Relaxed structures: amorphous SiO2/HfO2 with an oxide layer of 75% Mg and 25% Po

Each slab has the added oxide between SiO2 below and HfO2 above. Learned potentials melted, quenched and relaxed it. DFT then relaxed only its middle, for up to 12 steps.

A slab (Hf24Mg6O106Po2Si24), relaxed in r2SCAN:
162
Lattice="10.5 0 0 0 10.5 0 0 0 28" pbc="T T F"
O 8.869 8.301 5.203
O 10.175 5.834 5.324
O 0.759 0.532 5.46
O 0.396 3.266 5.506
O 6.502 7.397 5.45
O 6.655 10.052 5.453
O 6.299 2.237 5.589
O 8.28 4 5.604
O 0.887 8.255 5.765
Si 7.415 8.677 5.847
Si 10.03 7.358 5.891
Si 9.808 4.388 5.999
O 5.803 4.938 6.002
Si 6.811 3.659 6.196
Si 0.844 1.93 6.311
Si 6.358 0.833 6.434
Si 0.954 9.727 6.446
Si 6.037 6.415 6.645
O 2.39 1.992 6.874
O 2.43 9.941 7.114
O 4.859 0.7 7.15
O 7.738 0.859 7.333
O 4.779 7.23 7.287
O 10.222 1.77 7.511
O 9.678 7.114 7.454
O 7.6 8.695 7.49
O 10.159 9.803 7.468
Si 3.263 0.778 7.584
O 9.866 4.404 7.613
O 6.827 3.411 7.793
O 7.197 6.24 7.804
Si 9.21 0.554 7.98
Si 8.287 7.394 8.222
O 2.878 5.903 8.355
O 4.265 3.652 8.611
Si 3.914 7.117 8.63
O 1.621 3.668 8.727
Si 0.098 4.142 8.991
O 3.138 0.995 9.145
Si 5.853 3.568 9.143
Si 2.955 4.467 9.081
O 3.009 8.377 9.068
O 8.982 0.284 9.556
O 0.147 5.548 9.764
O 8.625 7.305 9.781
O 9.939 3.018 9.944
O 4.867 6.867 9.91
O 5.958 2.256 10.077
O 6.199 4.769 10.208
O 0.562 8.066 10.174
Si 2.11 8.383 10.405
Si 10.028 6.864 10.466
Si 2.768 0.847 10.671
O 2.974 4.729 10.687
O 2.183 9.877 11.011
Si 8.607 0.098 11.147
O 1.589 1.88 11.123
Si 5.759 6.11 11.063
Si 0.04 2.44 11.337
O 6.978 0.331 11.361
O 4.178 0.936 11.464
Si 5.793 1.445 11.48
O 2.672 7.338 11.5
O 6.81 7.006 11.786
O 9.541 1.286 11.871
Si 3.062 5.818 11.89
O 8.949 9.241 11.88
O 10.008 6.38 12.02
O 4.647 5.725 12.336
O 0.034 3.69 12.353
O 5.813 2.085 12.943
Si 0.245 5.199 12.885
O 1.907 5.363 12.937
Mg 7.506 8.429 12.967
Po 1.248 9.954 13.608
Po 3.493 2.443 13.726
O 1.603 1.446 13.955
O 10.37 5.404 14.408
O 2.865 9.232 14.432
O 7.314 9.848 14.442
O 7.048 7.281 14.589
Mg 6.117 0.93 14.781
O 6.894 4.69 14.898
Hf 5.428 6.063 14.905
O 3.461 6.631 14.892
O 10.373 9.764 15.002
Mg 8.791 0.483 15.118
O 4.236 1.331 15.076
O 3.375 3.963 15.074
Mg 8.568 5.927 15.126
Mg 1.818 5.543 15.198
O 7.628 1.997 15.51
Hf 3.205 8.193 16.209
Hf 7.065 8.694 16.223
O 5.258 7.623 16.333
O 1.38 7.202 16.392
O 8.906 7.487 16.431
Hf 7.152 3.552 16.646
O 5.675 10.214 16.604
O 8.821 4.891 16.788
O 5.224 5.119 16.76
O 1.828 9.66 16.937
O 8.69 10.02 16.868
O 1.714 4.575 16.97
Hf 10.448 8.754 17.028
Hf 3.669 3.702 17.187
O 5.515 2.622 17.449
Mg 10.262 3.595 17.49
O 0.25 1.72 17.585
O 3.166 1.96 17.898
O 8.398 2.704 18.028
O 3.402 7.285 18.098
Hf 5.184 0.749 18.234
O 7.024 7.566 18.17
Hf 1.778 0.615 18.327
Hf 1.64 6.136 18.328
Hf 8.695 6.251 18.312
Hf 8.847 0.871 18.397
Hf 5.341 6.432 18.351
O 10.476 7.398 18.533
O 3.547 4.863 18.831
O 6.961 5.066 18.791
O 10.475 10.029 18.824
O 7 0.06 18.878
O 10.461 4.916 18.896
O 3.604 10.135 18.861
O 1.752 0.883 20.472
O 5.255 0.879 20.471
O 8.76 0.882 20.475
O 1.756 6.134 20.484
O 5.258 6.129 20.48
O 8.763 6.131 20.479
O 1.759 3.607 20.679
O 5.255 3.602 20.669
O 8.76 3.605 20.674
O 1.76 8.854 20.672
O 5.261 8.852 20.666
O 8.764 8.854 20.669
Hf 0.01 4.723 20.968
Hf 3.508 4.721 20.967
Hf 7.008 4.72 20.96
Hf 0.011 9.973 20.957
Hf 3.51 9.969 20.951
Hf 7.012 9.97 20.955
Hf 1.757 2.131 22.062
Hf 5.256 2.131 22.057
Hf 8.758 2.134 22.061
Hf 1.76 7.387 22.067
Hf 5.261 7.385 22.061
Hf 8.762 7.385 22.062
O 0.008 0.841 22.432
O 3.506 0.838 22.422
O 7.007 0.838 22.427
O 0.009 6.093 22.442
O 3.51 6.092 22.438
O 7.013 6.09 22.432
O 0.007 3.282 22.494
O 3.51 3.28 22.494
O 7.004 3.28 22.484
O 0.011 8.537 22.489
O 3.513 8.535 22.485
O 7.011 8.532 22.483

A slab (Hf24Mg6O106Po2Si24), relaxed in r2SCAN:
162
Lattice="10.5 0 0 0 10.5 0 0 0 28" pbc="T T F"
O 4.819 0.511 5.036
O 2.461 5.691 5.199
O 5.513 8.206 5.188
O 7.657 6.452 5.341
O 1.726 8.403 5.303
O 7.354 10.024 5.304
O 10.147 10.12 5.276
O 2.208 0.648 5.364
O 3.628 3.132 5.39
O 5.112 5.533 5.377
O 10.402 6.494 5.57
Si 5.764 9.775 5.631
Si 3.611 1.467 5.713
Si 3.704 4.766 5.802
Si 6.106 6.777 5.78
Si 1.471 6.856 5.837
Si 1.202 9.896 5.782
Si 8.765 9.824 6.12
Si 8.962 6.721 6.312
O 8.879 8.307 6.717
O 5.441 9.821 7.238
O 8.666 0.412 7.31
O 3.866 1.414 7.313
O 3.632 4.993 7.423
O 1.766 6.825 7.446
O 6.324 6.992 7.385
O 1.096 9.805 7.387
O 8.414 3.063 7.458
O 8.94 5.704 7.591
Si 5.03 0.634 8.13
Si 7.987 1.631 8.107
O 6.371 1.542 8.18
Si 3.048 6.274 8.268
Si 8.961 4.293 8.388
O 4.09 7.516 8.466
O 0.04 3.918 8.749
Si 5.624 7.157 8.811
Si 1.085 10.463 8.845
O 0.51 1.47 9.082
O 2.6 0.096 9.291
O 4.872 0.352 9.713
O 8.303 1.319 9.668
O 8.065 4.619 9.664
O 5.501 5.621 9.702
O 2.849 5.806 9.813
O 0.309 9.388 9.778
Si 0.456 2.856 9.947
O 6.143 8.12 9.963
O 5.953 3.171 10.38
Si 6.715 4.506 10.516
Si 3.397 10.487 10.702
O 1.779 3.191 10.82
Si 4.116 5.67 10.813
O 3.742 8.93 10.968
O 9.801 2.714 11.117
Si 8.821 1.419 11.182
Mg 5.673 1.507 11.157
Si 5.191 8.336 11.34
Si 0.374 9.674 11.369
O 9.62 0.144 11.715
O 1.769 10.438 11.693
O 3.939 1.017 11.846
O 3.88 4.406 11.76
O 4.667 6.825 11.769
O 6.965 5.128 11.963
O 7.483 1.455 12.143
Si 2.362 3.879 12.207
O 0.165 8.342 12.249
O 5.981 9.143 12.401
O 1.508 5.165 12.664
Mg 2.533 1.005 13.179
O 2.588 2.948 13.498
O 6.062 2.886 13.713
Si 7.242 1.741 13.795
Si 10.066 8.505 13.753
Po 6.018 4.94 13.882
O 8.512 8.278 13.913
Mg 6.757 9.023 14.095
O 8.66 2.246 14.328
O 0.079 9.931 14.32
Hf 1.417 5.779 14.546
O 3.121 6.868 14.501
O 6.657 0.467 14.586
O 0.132 7.262 14.671
O 7.833 4.883 14.804
O 2.479 0.798 15.097
Mg 8.397 6.75 15.212
O 0.267 4.377 15.296
O 6.462 7.383 15.253
Mg 3.379 2.569 15.473
O 4.681 4.319 15.573
Hf 9.141 3.464 15.811
Hf 0.823 0.158 15.951
Hf 3.284 7.823 16.164
O 4.744 9.184 16.412
Mg 5.95 0.361 16.451
O 10.376 1.9 16.493
O 1.768 8.963 16.598
O 7.288 2.814 16.847
O 1.829 6.258 16.806
O 4.837 1.945 16.911
O 9.298 6.446 16.967
Hf 5.703 4.074 17.245
Hf 6.092 7.815 17.18
O 7.269 9.487 17.175
O 2.303 2.606 17.251
O 6.769 5.791 17.274
O 9.996 9.559 17.272
Hf 0.305 7.71 17.57
O 4.263 6.842 17.682
O 9.383 3.827 18.091
Hf 0.515 2.533 18.356
O 4.159 4.068 18.593
Po 3.607 1.951 18.677
Hf 2.733 5.769 18.652
Hf 8.229 6.023 18.686
Hf 8.532 9.684 18.714
Hf 7.922 2.4 18.768
O 9.463 1.114 18.869
O 6.876 0.728 19.148
O 1.654 1.002 19.117
O 1.609 7.402 19.112
O 6.92 7.623 19.097
O 9.431 7.79 19.073
O 1.458 4.242 19.17
O 6.938 4.185 19.201
O 2.86 2.476 20.808
O 8.113 2.477 20.826
O 2.856 5.975 20.807
O 8.108 5.98 20.825
O 2.861 9.489 20.809
O 8.117 9.486 20.826
O 0.33 2.477 21.012
O 5.587 2.479 21.018
O 0.328 5.976 21.009
O 5.582 5.981 21.012
O 0.333 9.478 21.014
O 5.588 9.482 21.017
Hf 1.448 0.729 21.294
Hf 6.702 0.73 21.311
Hf 1.444 4.227 21.292
Hf 6.698 4.229 21.308
Hf 1.442 7.727 21.29
Hf 6.697 7.73 21.309
Hf 4.107 2.478 22.399
Hf 9.364 2.474 22.409
Hf 4.106 5.978 22.396
Hf 9.362 5.975 22.408
Hf 4.11 9.482 22.397
Hf 9.367 9.477 22.409
O 0.014 0.726 22.829
O 2.817 0.733 22.77
O 5.257 0.729 22.831
O 8.071 0.729 22.788
O 0.009 4.226 22.826
O 2.813 4.23 22.765
O 5.253 4.231 22.826
O 8.066 4.228 22.782
O 0.01 7.723 22.824
O 2.813 7.731 22.759
O 5.252 7.729 22.828
O 8.067 7.729 22.782

A slab (Hf24Mg6O106Po2Si24), relaxed in r2SCAN:
162
Lattice="10.5 0 0 0 10.5 0 0 0 28" pbc="T T F"
O 3.032 5.545 5.035
O 3.666 2.724 5.111
O 1.016 7.548 5.069
O 8.821 7.913 5.336
O 10.329 9.98 5.26
O 4.324 0.111 5.496
O 6.169 8.656 5.46
O 1.853 0.997 5.643
O 6.963 6.157 5.7
Si 2.386 6.914 5.717
O 3.54 8.05 5.697
Si 10.304 8.427 5.738
O 9.912 2.078 5.756
Si 3.625 4.202 5.801
Si 3.38 1.358 5.963
Si 7.364 7.682 6.003
Si 4.714 9.126 6.041
Si 0.332 0.782 6.078
O 7.902 3.769 6.188
O 5.187 4.408 6.168
O 10.488 4.592 6.48
Si 6.7 4.818 6.545
Si 9.413 3.357 6.623
O 2.556 3.998 7.024
O 1.871 6.428 7.2
Si 1.29 4.928 7.436
O 10.494 8.426 7.368
O 3.558 1.579 7.57
O 7.48 7.823 7.603
O 4.841 9.188 7.642
O 0.295 0.471 7.682
O 6.362 1.68 8.098
O 9.469 2.91 8.184
O 6.757 5.049 8.157
Si 4.851 1.977 8.509
Si 10.331 9.633 8.457
O 4.723 3.605 8.784
O 0.877 4.58 8.95
O 8.781 9.803 8.896
Si 7.695 8.552 9.003
O 4.652 6.229 9.219
Si 4.93 9.716 9.19
Si 5.57 4.869 9.267
Mg 7.535 1.011 9.462
Si 10.061 3.768 9.464
O 6.53 9.54 9.544
O 4.568 0.733 9.619
O 0.734 9.181 9.688
O 8.097 7.422 10.03
O 9.107 4.947 10.062
O 4.216 8.676 10.18
O 2.326 6.99 10.27
Si 3.931 7.101 10.374
O 10.476 2.686 10.577
O 5.958 4.675 10.831
Si 1.182 8.041 10.757
Si 9.006 6.36 10.858
O 8.134 1.703 11.096
O 10.449 7.052 11.068
O 3.432 4.26 11.633
Si 9.469 2.117 11.829
O 4.532 6.609 11.846
O 1.767 8.914 11.955
Si 4.853 4.89 12.053
O 8.316 6.186 12.268
Po 1.464 4.121 12.429
O 10.218 0.836 12.559
O 1.946 2.179 12.803
O 9.674 3.346 12.89
O 5.317 4.547 13.512
Si 2.328 8.966 13.468
Si 0.914 1.208 13.613
Mg 4.898 7.588 13.601
O 3.94 9.304 13.608
Si 8.137 6.629 13.812
O 6.714 7.334 14.106
O 2.052 7.552 14.13
O 1.757 10.381 14.091
O 1.479 4.564 14.309
O 9.325 7.536 14.396
O 5.626 1.167 14.692
O 7.957 5.283 14.712
Mg 5.007 3.08 14.804
O 0.346 1.807 15.007
Hf 3.992 0.154 15.282
Po 9.767 3.837 15.348
O 4.519 6.773 15.316
O 3.297 2.072 15.441
Hf 6.284 6.04 15.912
Mg 7.008 0.759 16.023
Hf 2.616 6.928 16.008
O 8.51 2.276 16.142
O 0.597 6.258 16.268
O 3.005 8.979 16.345
O 5.568 4.21 16.382
Hf 9.653 7.707 16.361
Mg 10.17 0.679 16.513
O 0.39 9.215 16.462
O 8.407 9.957 16.637
O 5.202 10.344 16.844
O 2.983 4.996 16.871
O 0.632 3.666 17.05
O 7.744 7.126 17.017
Hf 2.396 2.656 17.095
O 8.425 4.611 17.072
O 1.719 0.85 17.474
O 5.426 6.405 17.908
Hf 1.643 9.356 18.046
O 4.216 2.375 18.079
O 2.171 7.257 18.103
Hf 8.341 2.888 18.208
Hf 4.68 4.552 18.215
O 6.911 1.381 18.3
Hf 1.123 5.436 18.285
O 9.536 1.345 18.367
O 9.956 6.778 18.399
Hf 5.031 0.634 18.637
Hf 8.265 5.86 18.618
Hf 8.372 10.212 18.603
Mg 4.841 8.104 18.681
O 6.709 4.168 19.047
O 10.142 9.352 19.04
O 3.472 9.572 19.016
O 2.779 4.229 19.087
O 9.767 4.28 19.126
O 6.431 9.386 19.091
O 1.287 0.261 20.713
O 4.795 0.262 20.708
O 8.297 0.257 20.717
O 1.284 5.508 20.714
O 4.793 5.507 20.71
O 8.289 5.507 20.713
O 1.288 2.983 20.902
O 4.791 2.986 20.903
O 8.288 2.979 20.903
O 1.292 8.236 20.905
O 4.796 8.238 20.893
O 8.298 8.232 20.905
Hf 3.038 4.104 21.195
Hf 6.542 4.104 21.197
Hf 10.037 4.102 21.195
Hf 3.045 9.355 21.192
Hf 6.548 9.355 21.192
Hf 10.045 9.355 21.203
Hf 1.29 1.519 22.294
Hf 4.792 1.52 22.292
Hf 8.29 1.518 22.298
Hf 1.289 6.769 22.294
Hf 4.792 6.772 22.287
Hf 8.291 6.767 22.295
O 3.046 0.231 22.659
O 6.543 0.232 22.661
O 10.045 0.23 22.674
O 3.039 2.672 22.722
O 6.54 2.673 22.727
O 10.039 2.671 22.723
O 3.04 5.483 22.66
O 6.542 5.482 22.666
O 10.039 5.478 22.666
O 3.045 7.922 22.716
O 6.54 7.923 22.717
O 10.042 7.92 22.73

A slab (Hf24Mg6O106Po2Si24), relaxed in r2SCAN:
162
Lattice="10.5 0 0 0 10.5 0 0 0 29" pbc="T T F"
O 9.397 2.346 5.482
O 0.727 4.237 5.516
O 8.346 4.826 5.489
Si 9.644 3.925 5.884
O 1.41 1.772 5.952
O 10.32 10.194 5.973
O 6.551 6.678 6.096
O 3.377 3.662 6.16
Si 10.37 1.303 6.268
Si 1.814 3.294 6.362
O 2.364 9.515 6.477
Si 7.235 5.285 6.606
O 4.699 8.564 6.701
O 6.019 4.172 6.751
Si 0.819 9.331 6.928
O 4.219 6.012 7.021
Si 4.443 4.417 7.143
Si 5.361 7.169 7.088
O 0.429 7.787 7.256
O 9.6 4.135 7.471
Si 3.451 9.07 7.605
O 9.992 1.498 7.85
O 1.483 3.366 7.96
O 7.773 5.666 8.115
O 2.749 7.837 8.443
O 0.869 9.965 8.428
Si 0.24 4.218 8.589
Si 1.226 7.245 8.605
O 5.928 7.349 8.616
O 4.053 10.207 8.608
O 4.112 3.984 8.668
O 0.948 5.666 8.701
Si 10.428 0.563 9.103
Si 7.302 6.745 9.256
O 8.554 7.726 9.622
O 0.663 7.827 9.992
O 9.183 0.113 10.087
O 10.454 3.632 10.053
O 0.919 1.256 10.244
Si 4.194 9.848 10.239
Si 4.031 4.01 10.281
O 4.642 8.296 10.376
O 5.307 0.415 10.716
O 2.581 3.38 10.66
O 4.113 5.581 10.717
O 6.624 6.317 10.667
Si 1.105 2.785 10.848
Si 9.737 7.63 10.772
O 5.162 3.07 10.981
Si 5.087 6.867 11.005
O 2.926 10.045 11.18
O 7.433 1.646 11.377
O 9.494 6.165 11.418
Si 8.372 0.322 11.584
Si 5.815 1.689 11.57
Mg 1.092 9.832 11.557
O 10.039 8.701 11.928
O 7.566 9.592 12.301
O 0.812 2.853 12.428
O 5.161 7.252 12.542
O 9.516 0.659 12.73
Si 9.48 6.023 13.045
O 5.456 1.454 13.16
Mg 6.801 7.819 13.339
O 1.369 0.051 13.364
O 9.054 4.5 13.429
O 0.526 6.114 13.475
O 8.6 7.207 13.7
Mg 9.11 9.227 13.67
Po 3.624 0.269 13.788
O 6.436 4.574 13.803
Po 0.416 1.681 13.994
O 2.973 5.412 14.121
Mg 4.128 6.934 14.066
Si 7.845 3.914 14.32
O 3.103 8.582 14.364
O 2.625 1.972 14.496
O 7.963 2.384 14.64
Si 1.505 5.728 14.676
Mg 6.654 0.957 14.901
O 5.896 6.948 14.968
Si 6.166 5.402 15.246
Mg 3.187 3.708 15.291
O 8.103 10.008 15.304
O 4.806 0.073 15.476
O 1.178 4.412 15.583
O 7.723 4.886 15.737
O 1.47 7.008 15.687
Si 2.237 8.43 15.723
O 4.886 4.599 15.836
O 1.13 9.585 15.911
O 3.246 8.452 17.021
O 6.43 0.883 17.286
O 3.02 3.306 17.315
Hf 8.152 10.189 17.275
O 9.924 0.879 17.395
O 9.785 3.534 17.474
O 9.952 5.988 17.547
O 2.921 5.796 17.633
O 6.316 6.016 17.565
Hf 4.735 10.017 17.633
O 2.849 0.48 17.689
O 6.468 3.53 17.65
Hf 1.107 4.648 17.689
O 6.666 8.885 17.824
Hf 4.668 4.604 17.904
Hf 8.156 4.74 17.863
Hf 0.922 10.076 17.858
O 9.53 8.894 18.04
Hf 2.914 2.06 18.972
Hf 6.454 2.09 19.022
Hf 9.845 2.182 19.014
Hf 2.956 7.287 18.953
Hf 6.267 7.337 19.02
Hf 10.059 7.255 19.04
O 1.302 8.459 19.01
O 1.19 3.241 19.136
O 4.561 8.523 19.117
O 4.613 3.195 19.347
O 4.78 0.696 19.369
O 8.149 0.766 19.378
O 8.184 3.379 19.416
O 8.154 6.293 19.423
O 1.06 0.783 19.514
O 1.168 5.966 19.482
O 4.668 6 19.517
O 2.913 1.916 21.134
O 6.413 1.918 21.135
O 9.907 1.92 21.136
O 2.912 7.167 21.146
O 6.413 7.17 21.147
O 9.905 7.171 21.148
O 2.915 4.642 21.337
O 6.416 4.643 21.339
O 9.915 4.644 21.342
O 2.914 9.889 21.331
O 6.415 9.889 21.334
O 9.914 9.891 21.334
Hf 1.164 0.505 21.617
Hf 4.666 0.504 21.617
Hf 8.164 0.507 21.62
Hf 1.164 5.757 21.631
Hf 4.666 5.756 21.631
Hf 8.164 5.76 21.634
Hf 2.915 3.167 22.72
Hf 6.416 3.167 22.722
Hf 9.915 3.168 22.723
Hf 2.914 8.423 22.726
Hf 6.414 8.422 22.729
Hf 9.913 8.424 22.73
O 1.163 1.874 23.088
O 4.664 1.873 23.089
O 8.163 1.875 23.095
O 1.161 7.128 23.101
O 4.663 7.127 23.103
O 8.162 7.128 23.109
O 1.165 9.57 23.148
O 4.663 9.569 23.149
O 1.168 4.315 23.154
O 4.665 4.314 23.153
O 8.166 4.316 23.155
O 8.165 9.571 23.151

A slab (Hf24Mg6O106Po2Si24), relaxed in r2SCAN:
162
Lattice="10.5 0 0 0 10.5 0 0 0 29" pbc="T T F"
O 9.19 0.723 5.501
O 6.332 1.3 5.48
O 3.861 0.31 5.643
O 1.359 10.039 5.726
O 3.289 8.157 5.907
O 3.444 5.372 6.059
Si 7.74 1.018 6.254
Si 4.929 1.329 6.334
Si 2.856 9.693 6.289
Si 10.483 0.13 6.372
O 4.402 2.863 6.414
Si 3.821 6.833 6.686
O 5.456 6.79 6.703
Si 3.469 4.04 7.009
O 7.414 4.981 6.973
O 7.447 10.14 7.036
O 1.947 3.514 7.059
O 8.003 7.577 7.069
O 0.426 1.409 7.242
O 7.867 2.301 7.241
O 9.841 3.925 7.207
O 9.927 9.384 7.245
Si 6.879 6.454 7.398
Si 0.567 2.962 7.633
Si 8.284 3.799 7.669
Si 8.409 9.022 7.674
O 5.157 0.792 7.867
O 3.045 9.826 7.92
O 3.082 6.84 8.164
O 3.98 4.497 8.514
O 5.314 8.679 8.687
Si 4.472 10.071 8.693
O 6.716 6.516 9.017
O 0.556 2.949 9.251
O 8.104 3.951 9.26
O 8.279 9.181 9.266
Si 3.455 5.807 9.355
Si 5.746 7.535 9.775
O 4.482 6.676 10.306
O 4.319 10.454 10.27
O 2.296 5.383 10.383
Si 0.158 2.842 10.807
Si 7.838 4.09 10.835
Si 7.971 9.026 10.83
O 6.529 8.246 11.008
O 6.608 3.013 11.133
O 10.3 1.298 11.153
O 7.953 0.006 11.425
O 9.388 3.715 11.386
O 7.394 5.479 11.368
O 1.437 3.32 11.728
O 4.079 4.012 11.695
Si 2.535 4.534 11.768
O 0.889 7.778 11.829
O 8.89 8.105 11.802
Si 4.064 0.175 11.878
Si 5.347 3.087 12.14
O 2.465 10.314 12.122
Si 9.183 0.713 12.217
O 4.647 1.625 12.332
Mg 7.366 6.844 12.616
Po 2.732 8.117 12.776
Si 10.26 8.362 12.874
O 4.672 9.662 12.987
O 10.056 10.022 12.998
O 2.337 5.48 13.063
O 8.664 1.787 13.204
O 5.925 3.631 13.556
Mg 1.396 0.279 13.777
O 5.879 7.172 13.767
Mg 9.764 3.15 13.936
O 7.96 5.34 14.018
O 9.511 7.419 14.043
O 1.272 8.68 14.066
O 0.704 2.017 14.588
O 0.007 5.002 14.555
Si 6.945 4.189 14.653
Mg 4.904 0.243 14.784
Si 9.242 6.021 14.842
O 3.293 7.165 14.933
O 2.96 0.702 15.084
Hf 1.909 5.638 15.131
O 8.126 3.166 15.213
O 6.187 1.42 15.649
Po 5.28 7.308 15.603
O 2.7 4.028 15.817
O 5.619 9.244 15.821
O 6.106 4.725 15.906
Hf 1.948 2.083 16.018
Si 7.595 1.88 16.157
O 8.919 6.07 16.374
O 8.705 0.767 16.528
O 1.296 5.941 17.071
O 1.066 0.821 17.445
O 7.436 2.829 17.561
Mg 9.941 4.971 17.609
O 0.844 3.393 17.679
O 3.92 8.417 17.725
O 4.132 0.473 17.757
O 0.711 8.745 17.753
O 7.817 8.851 17.822
Mg 5.797 9.757 17.806
Hf 9.512 9.899 17.818
O 4.134 3.158 17.871
Hf 5.904 4.347 17.889
O 4.349 5.704 18.01
Hf 2.579 4.604 18.133
Hf 2.5 9.906 18.151
O 6.89 5.835 18.659
O 9.613 6.208 19.088
O 6.213 0.744 19.217
O 9.457 0.804 19.21
Hf 4.346 1.758 19.297
Hf 0.712 2.092 19.273
Hf 0.702 7.334 19.265
Hf 4.121 7.289 19.295
Hf 7.847 7.422 19.275
Hf 7.777 1.996 19.405
O 2.34 6.107 19.497
O 2.438 0.831 19.616
O 6.02 3.307 19.747
O 5.925 8.311 19.707
O 9.494 3.273 19.758
O 2.377 3.389 19.778
O 2.491 8.637 19.796
O 9.561 8.678 19.77
O 0.734 2.186 21.421
O 4.23 2.187 21.422
O 7.733 2.187 21.422
O 0.734 7.437 21.425
O 4.231 7.436 21.426
O 7.73 7.438 21.426
O 0.731 4.708 21.613
O 4.232 4.709 21.618
O 7.732 4.709 21.616
O 0.731 9.958 21.616
O 4.234 9.961 21.615
O 7.731 9.958 21.619
Hf 2.481 3.591 21.906
Hf 5.981 3.591 21.906
Hf 9.482 3.591 21.906
Hf 2.482 8.841 21.909
Hf 5.98 8.84 21.912
Hf 9.482 8.84 21.91
Hf 0.732 0.925 23.002
Hf 4.233 0.925 23.004
Hf 7.732 0.924 23.005
Hf 0.732 6.174 23.004
Hf 4.231 6.175 23.007
Hf 7.732 6.175 23.005
O 2.48 2.215 23.379
O 5.982 2.209 23.373
O 9.481 2.211 23.375
O 2.479 5.023 23.433
O 5.983 5.019 23.435
O 9.482 5.021 23.433
O 2.481 7.465 23.381
O 5.979 7.46 23.381
O 9.482 7.462 23.379
O 2.483 10.275 23.432
O 5.981 10.269 23.44
O 9.482 10.271 23.437

A slab (Hf24Mg6O106Po2Si24), relaxed in r2SCAN:
162
Lattice="10.5 0 0 0 10.5 0 0 0 29" pbc="T T F"
O 3.067 4.83 5.482
O 5.625 4.54 5.602
O 4.667 7.1 5.55
O 2.52 8.545 5.677
O 5.421 1.825 5.863
O 1.335 2.779 5.892
O 0.708 10.421 5.934
Si 4.436 5.567 5.996
O 0.04 7.7 6.012
O 4.965 9.688 5.995
O 9.241 5.176 6.122
Si 4.02 8.399 6.286
O 3.071 0.876 6.383
O 7.597 3.036 6.361
Si 1.106 8.886 6.394
Si 1.522 1.25 6.497
Si 5.995 3.208 6.467
Si 2.011 4.146 6.524
Si 4.64 0.647 6.628
Si 10.241 6.297 6.79
O 1.077 5.396 6.978
Si 8.636 4.002 7.092
O 4.352 5.691 7.617
O 9.753 3.099 7.833
O 2.792 3.655 7.877
O 3.855 8.33 7.916
O 1.115 1.322 8.042
O 5.402 3.393 7.991
O 1.316 8.785 8.021
O 5.012 0.699 8.213
O 7.817 4.798 8.248
O 9.558 6.74 8.209
Si 4.153 4.334 8.476
Si 10.461 2.067 8.851
Si 2.661 8.774 8.938
Si 8.626 5.834 9.178
O 2.846 10.289 9.466
Si 4.223 0.559 9.647
O 9.397 1.131 9.69
O 0.644 2.899 10.038
O 4.513 4.347 10.042
O 7.706 6.847 10.035
O 6.448 2.075 10.119
O 2.315 7.793 10.119
Po 7.112 0.027 10.207
O 9.595 5.023 10.26
O 3.87 1.984 10.364
O 5.16 10.182 10.615
Si 5.218 2.973 10.679
Mg 2.016 2.303 11.284
Si 9.562 1.359 11.37
Si 10.317 4.164 11.532
Si 7.329 7.347 11.543
O 7.189 8.954 11.581
Si 1.981 7.727 11.722
O 8.168 0.625 11.848
O 0.42 0.702 11.845
O 5.877 6.693 11.812
O 9.328 2.86 11.896
O 0.493 7.119 11.955
O 1.354 3.969 12.133
O 3.115 6.634 12.107
O 5.564 3.369 12.158
O 2.111 9.146 12.427
O 8.448 7.153 12.696
Si 4.57 6.698 12.766
O 9.742 4.987 12.884
O 2.698 1.73 12.987
Si 9.937 6.575 13.082
Hf 1.559 0.222 13.551
O 4.645 5.346 13.628
Mg 7.58 10.018 13.649
Si 5.463 3.931 13.671
O 4.531 7.965 13.738
O 5.753 10.335 14.021
Hf 2.066 3.361 14.232
O 0.538 2.206 14.368
Mg 9.062 2.795 14.37
O 4.304 3.087 14.41
O 6.899 3.825 14.362
O 8.713 0.85 14.512
O 10.405 6.96 14.561
Si 4.676 9.343 14.617
O 3.252 10.148 14.835
O 1.701 5.151 15.116
O 0.645 9.81 15.12
O 8.142 8.873 15.492
O 6.146 6.181 15.582
Si 1.078 6.553 15.684
O 2.286 7.663 15.749
Mg 4.155 6.736 15.777
Hf 9.373 10.374 16.04
Po 4.601 1.723 16.053
O 2.66 2.425 16.095
O 5.04 8.677 16.061
O 8.683 3.316 16.235
Hf 7.025 4.474 16.413
Hf 6.88 7.783 16.61
Hf 2.071 9.634 16.706
O 5.535 3.245 16.933
O 0.368 6.577 17.135
O 0.579 0.503 17.343
O 7.771 6.123 17.442
O 3.491 0.469 17.528
O 8.17 0.687 17.452
O 4.13 6.015 17.48
Hf 1.992 2.241 18.16
Hf 9.015 2.48 18.159
O 0.301 3.186 18.287
O 6.831 8.611 18.375
O 1.746 8.844 18.45
O 7.597 3.787 18.601
O 3.265 3.527 18.786
Hf 0.43 7.321 18.984
O 9.609 8.937 19.013
Hf 3.802 5.372 19.211
Hf 7.662 10.148 19.295
Hf 7.571 5.587 19.387
Mg 0.457 10.355 19.411
Mg 4.042 0.152 19.477
O 5.938 0.639 19.664
O 2.182 0.999 19.731
O 9.215 1.118 19.738
O 2.158 6.395 19.739
O 5.711 6.092 19.788
O 9.351 6.306 19.806
O 0.534 4.967 21.433
O 4.031 4.965 21.434
O 7.531 4.966 21.432
O 0.533 10.217 21.431
O 4.032 10.215 21.432
O 7.533 10.216 21.429
O 0.534 2.244 21.625
O 4.034 2.243 21.626
O 7.533 2.243 21.625
O 0.534 7.494 21.626
O 4.033 7.492 21.629
O 7.534 7.492 21.625
Hf 2.283 1.13 21.916
Hf 5.783 1.13 21.915
Hf 9.284 1.131 21.914
Hf 2.282 6.379 21.918
Hf 5.783 6.379 21.917
Hf 9.284 6.38 21.916
Hf 0.534 3.715 23.015
Hf 4.034 3.715 23.017
Hf 7.533 3.715 23.016
Hf 0.534 8.967 23.016
Hf 4.034 8.965 23.016
Hf 7.534 8.966 23.013
O 2.284 2.568 23.44
O 5.783 2.57 23.44
O 9.283 2.568 23.439
O 2.28 5.01 23.392
O 5.783 5.011 23.391
O 9.283 5.009 23.389
O 2.283 7.819 23.441
O 5.785 7.821 23.439
O 9.284 7.819 23.441
O 2.281 10.261 23.389
O 5.784 10.261 23.388
O 9.282 10.26 23.386
